Relaxed structures from a DFT study of the N vacancy at the coherent twin boundary through the cations on (111) in ZrN (Fm-3m)

They can include metastable forms and reference structures, such as a clean host or a free molecule. Learned potentials proposed many of the starting structures, and made any amorphous part.

A guest at one site (N125Zr126), relaxed in r2SCAN:
251
Lattice="9.7285 0 0 -4.8643 8.4252 0 0 0 37.2119" pbc="T T T"
Zr 1.645 0.95 1.291
Zr 4.864 0.929 1.27
Zr 8.084 0.95 1.291
Zr 0 3.72 1.264
Zr 3.237 3.748 1.27
Zr 6.492 3.748 1.27
Zr 4.864 6.526 1.291
Zr -1.642 6.565 1.264
Zr 1.642 6.565 1.264
N 0 1.885 2.599
N 3.251 1.877 2.586
N 6.477 1.877 2.586
N -1.611 4.686 2.582
N 1.611 4.686 2.582
N 4.864 4.671 2.586
N -3.232 7.483 2.599
N 0 7.477 2.582
N 3.232 7.483 2.599
Zr 0 0 3.869
Zr 3.239 0.005 3.902
Zr 6.49 0.005 3.902
Zr 1.624 2.802 3.902
Zr 4.864 2.808 3.925
Zr 8.105 2.802 3.902
Zr 0 5.617 3.903
Zr 3.25 5.618 3.902
Zr 6.479 5.618 3.902
N 1.611 0.93 5.257
N 4.864 0.927 5.255
N 8.118 0.93 5.257
N 0 3.749 5.256
N 3.235 3.749 5.255
N 6.493 3.749 5.255
N -1.617 6.551 5.256
N 1.617 6.551 5.256
N 4.864 6.565 5.257
Zr 0 1.875 6.565
Zr 3.249 1.876 6.563
Zr 6.48 1.876 6.563
Zr -1.628 4.677 6.573
Zr 1.628 4.677 6.573
Zr 4.864 4.674 6.563
Zr -3.241 7.488 6.565
Zr 0 7.496 6.573
Zr 3.241 7.488 6.565
N 0 0 7.84
N 3.24 0 7.844
N 6.488 0 7.844
N -1.62 2.806 7.844
N 1.62 2.806 7.844
N -3.244 5.619 7.844
N 0 5.617 7.837
N 3.244 5.619 7.844
N 4.864 2.808 7.852
Zr 1.621 0.936 9.245
Zr 4.864 0.936 9.246
Zr 8.107 0.936 9.245
Zr 0 3.745 9.246
Zr 3.243 3.745 9.246
Zr 6.486 3.745 9.246
Zr -1.621 6.553 9.246
Zr 1.621 6.553 9.246
Zr 4.864 6.553 9.245
N 0 0 10.647
N 3.242 -0.001 10.647
N 6.486 -0.001 10.647
N -1.62 2.808 10.647
N 1.62 2.808 10.647
N 4.864 2.808 10.648
N -3.242 5.618 10.647
N 0 5.617 10.648
N 3.242 5.618 10.647
Zr 0 1.872 11.928
Zr 3.244 1.873 11.93
Zr 6.485 1.873 11.93
Zr -1.623 4.68 11.929
Zr 1.623 4.68 11.929
Zr 4.864 4.68 11.93
Zr -3.243 7.489 11.928
Zr 0 7.491 11.929
Zr 3.243 7.489 11.928
N 1.621 0.936 13.236
N 4.864 0.936 13.238
N 8.107 0.936 13.236
N 0 3.746 13.235
N 3.243 3.745 13.238
N 6.486 3.745 13.238
N -1.621 6.552 13.235
N 1.621 6.552 13.235
N 4.864 6.553 13.236
Zr 0 0 14.588
Zr 3.242 0 14.588
Zr 6.486 0 14.588
Zr -1.621 2.808 14.588
Zr 1.621 2.808 14.588
Zr 4.864 2.808 14.587
Zr -3.243 5.618 14.588
Zr 0 5.617 14.589
Zr 3.243 5.618 14.588
N 0 1.872 15.91
N 3.244 1.873 15.909
N 6.485 1.873 15.909
N -1.622 4.68 15.909
N 1.622 4.68 15.909
N 4.864 4.68 15.909
N -3.243 7.489 15.91
N 0 7.49 15.909
N 3.243 7.489 15.91
Zr 1.622 0.936 17.22
Zr 4.864 0.935 17.222
Zr 8.107 0.936 17.22
Zr 0 3.745 17.221
Zr 3.242 3.745 17.222
Zr 6.487 3.745 17.222
Zr -1.621 6.553 17.221
Zr 1.621 6.553 17.221
Zr 4.864 6.552 17.22
N 0 0 18.55
N 3.242 0 18.55
N 6.487 0 18.55
N -1.621 2.807 18.55
N 1.621 2.807 18.55
N 4.864 2.808 18.549
N -3.243 5.618 18.55
N 3.243 5.618 18.55
N 0 5.617 18.551
Zr 0 1.873 19.88
Zr 3.243 1.872 19.879
Zr 6.485 1.872 19.879
Zr -1.622 4.68 19.878
Zr 1.622 4.68 19.878
Zr 4.864 4.68 19.879
Zr -3.242 7.489 19.88
Zr 0 7.49 19.878
Zr 3.242 7.489 19.88
N 1.621 0.936 21.19
N 4.864 0.935 21.191
N 8.107 0.936 21.19
N 0 3.746 21.191
N 3.242 3.745 21.191
N 6.486 3.745 21.191
N -1.62 6.552 21.191
N 1.62 6.552 21.191
N 4.864 6.553 21.19
Zr 0 0 22.512
Zr 3.242 0 22.512
Zr 6.486 0 22.512
Zr -1.621 2.808 22.512
Zr 1.621 2.808 22.512
Zr 4.864 2.808 22.51
Zr -3.243 5.617 22.512
Zr 0 5.617 22.513
Zr 3.243 5.617 22.512
N 0 1.872 23.864
N 3.244 1.873 23.865
N 6.485 1.873 23.865
N -1.621 4.681 23.862
N 1.621 4.681 23.862
N 4.864 4.68 23.865
N -3.243 7.489 23.864
N 0 7.489 23.862
N 3.243 7.489 23.864
Zr 1.621 0.936 25.172
Zr 4.864 0.934 25.171
Zr 8.107 0.936 25.172
Zr 0 3.746 25.17
Zr 3.241 3.745 25.171
Zr 6.487 3.745 25.171
Zr -1.621 6.552 25.17
Zr 1.621 6.552 25.17
Zr 4.864 6.553 25.172
N 0 0 26.453
N 3.242 0.001 26.453
N 6.486 0.001 26.453
N -1.622 2.807 26.453
N 1.622 2.807 26.453
N 4.864 2.808 26.452
N -3.244 5.617 26.453
N 0 5.617 26.452
N 3.244 5.617 26.453
Zr 0 1.872 27.855
Zr 3.243 1.873 27.854
Zr 6.485 1.873 27.854
Zr -1.622 4.68 27.854
Zr 1.622 4.68 27.854
Zr 4.864 4.68 27.854
Zr -3.243 7.489 27.855
Zr 0 7.489 27.854
Zr 3.243 7.489 27.855
N 0 5.617 29.248
N 0 0 29.26
N 3.24 0 29.256
N 6.488 0 29.256
N -1.62 2.806 29.256
N 1.62 2.806 29.256
N 4.864 2.808 29.263
N -3.244 5.619 29.256
N 3.244 5.619 29.256
Zr 1.624 0.937 30.535
Zr 4.864 0.929 30.527
Zr 8.105 0.937 30.535
Zr 3.236 3.748 30.527
Zr 6.492 3.748 30.527
Zr 0 3.751 30.537
Zr -1.616 6.55 30.537
Zr 1.616 6.55 30.537
Zr 4.864 6.55 30.535
N 0 1.86 31.843
N 3.247 1.875 31.844
N 6.482 1.875 31.844
N -1.629 4.676 31.845
N 1.629 4.676 31.845
N 4.864 4.676 31.844
N -3.254 7.495 31.843
N 0 7.498 31.845
N 3.254 7.495 31.843
Zr 0 0 33.231
Zr -1.615 2.807 33.198
Zr 1.615 2.807 33.198
Zr 4.864 2.808 33.197
Zr -3.24 5.623 33.198
Zr 0 5.617 33.175
Zr 3.24 5.623 33.198
Zr -1.626 8.42 33.198
Zr 1.626 8.42 33.198
N 1.632 0.942 34.501
N 4.864 0.948 34.518
N 8.096 0.942 34.501
N 3.253 3.739 34.518
N 6.476 3.739 34.518
N 0 3.754 34.514
N -1.613 6.548 34.514
N 1.613 6.548 34.514
N 4.864 6.54 34.501
Zr 0 1.899 35.809
Zr 3.222 1.86 35.836
Zr 6.507 1.86 35.836
Zr -1.627 4.677 35.83
Zr 1.627 4.677 35.83
Zr 4.864 4.705 35.836
Zr -3.22 7.476 35.809
Zr 0 7.496 35.83
Zr 3.22 7.476 35.809
N 4.864 2.808 37.148
N 3.261 0 37.156
N 6.468 0 37.156
N -1.63 2.824 37.156
N 1.63 2.824 37.156
N -3.234 5.601 37.156
N 0 5.617 37.164
N 3.234 5.601 37.156
